Relaxed surfaces of Sb2AsS2 (C2/m)

Miller indices refer to the conventional cell with roughly a = 10.8 Å, b = 4.0 Å, c = 12.5 Å, beta = 115.2°. A slab's termination, or an adsorbate's site, needn't be the most stable one. Unless it was free, the lattice is the bulk crystal's, which may come from another functional.

A (20-1) slab (6 As, 12 S and 12 Sb atoms), relaxed in r2SCAN+D4:
30
Lattice="3.9481 0 0 1.9741 11.4564 0 0 0 28.1267" pbc="T T F"
Sb 1.974 3.918 7.201
S 3.948 0.975 7.383
As 3.948 5.737 7.397
Sb 3.948 10.439 7.41
S 1.974 8.599 7.681
S 1.974 3.166 9.542
Sb 3.948 1.305 9.789
As 3.948 6.055 9.807
S 3.948 10.775 9.815
Sb 1.974 7.865 10.064
Sb 3.948 4.039 12.587
S 1.974 1.088 12.835
As 1.974 5.844 12.856
Sb 1.974 10.533 12.886
S 3.948 8.695 13.153
S 3.948 3.299 14.974
Sb 1.974 1.461 15.241
As 1.974 6.15 15.27
S 1.974 10.906 15.292
Sb 3.948 7.956 15.54
Sb 1.974 4.129 18.063
S 3.948 1.219 18.312
As 3.948 5.939 18.32
Sb 3.948 10.689 18.338
S 1.974 8.828 18.585
S 1.974 3.395 20.445
Sb 3.948 1.555 20.717
As 3.948 6.257 20.73
S 3.948 11.019 20.744
Sb 1.974 8.076 20.926
